Relaxed structures: Fm-3m HoS(100) on Pm-3m ZrIr3(100)

1 cell of HoS(100) on 1 of ZrIr3(100), with [01-1] along [010]; the film is strained by +2.2% and +2.2% in the plane and −0.4% along its normal. The learned potential PET-MAD placed the film on the substrate, for up to three pairs of terminations. DFT then relaxed up to 6 Å on each side of the interface, with the rest of the substrate held and the rest of the film rigid, and the same atoms of each slab alone.

The interface (5 Ho, 9 Ir, 5 S and 3 Zr atoms), relaxed in r2SCAN+rVV10:
22
Lattice="3.9427 0 0 0 3.9427 0 0 0 38.4" pbc="T T F"
Ir 1.975 1.968 7.311
Zr 0.004 3.942 7.261
Ir 1.973 0 9.204
Ir 0.003 1.969 9.203
Zr 3.941 0.001 11.22
Ir 1.971 1.971 11.178
Ir 1.971 0 13.158
Ir 3.942 1.971 13.158
Zr 3.942 0 15.085
Ir 1.971 1.971 15.178
Ir 0 1.972 17.063
Ir 1.969 3.941 17.063
Ho 3.939 3.942 19.18
S 1.968 1.969 20.115
Ho 1.967 1.968 22.719
S 3.938 3.939 22.714
S 1.967 1.967 25.457
Ho 3.938 3.939 25.457
Ho 1.969 1.969 28.227
S 3.939 3.941 28.169
Ho 3.939 3.941 30.791
S 1.968 1.971 31.08

The strained slab of Fm-3m HoS(100) alone (5 Ho and 5 S atoms), relaxed in r2SCAN+rVV10:
10
Lattice="3.9427 0 0 0 3.9427 0 0 0 25.6" pbc="T T F"
S 1.969 1.962 7.239
Ho 3.941 3.933 7.568
Ho 1.969 1.962 10.059
S 3.94 3.933 10.136
S 1.968 1.963 12.8
Ho 3.939 3.934 12.8
S 3.941 3.937 15.512
Ho 1.97 1.964 15.57
Ho 3.94 3.936 18.134
S 1.969 1.966 18.423

The interface (5 Ho, 9 Ir, 5 S and 3 Zr atoms), relaxed in r2SCAN+rVV10:
22
Lattice="3.9427 0 0 0 3.9427 0 0 0 38.4" pbc="T T F"
Ir 0.003 1.973 7.345
Ir 1.976 3.937 7.345
Zr 0.003 0.002 9.227
Ir 1.973 1.97 9.188
Ir 0.002 1.971 11.187
Ir 1.973 3.941 11.188
Ir 1.973 1.97 13.124
Zr 0.002 3.942 13.161
Ir 0.002 1.971 15.158
Ir 1.973 3.942 15.159
Ir 1.973 1.971 16.969
Zr 0.002 0 17.152
Ho 1.974 1.973 19.617
S 0.002 0.002 19.973
S 1.974 1.974 22.548
Ho 0.003 0.003 22.649
S 0.003 0.004 25.326
Ho 1.974 1.975 25.326
S 1.976 1.977 28.038
Ho 0.005 0.005 28.096
Ho 1.975 1.977 30.66
S 0.004 0.007 30.949
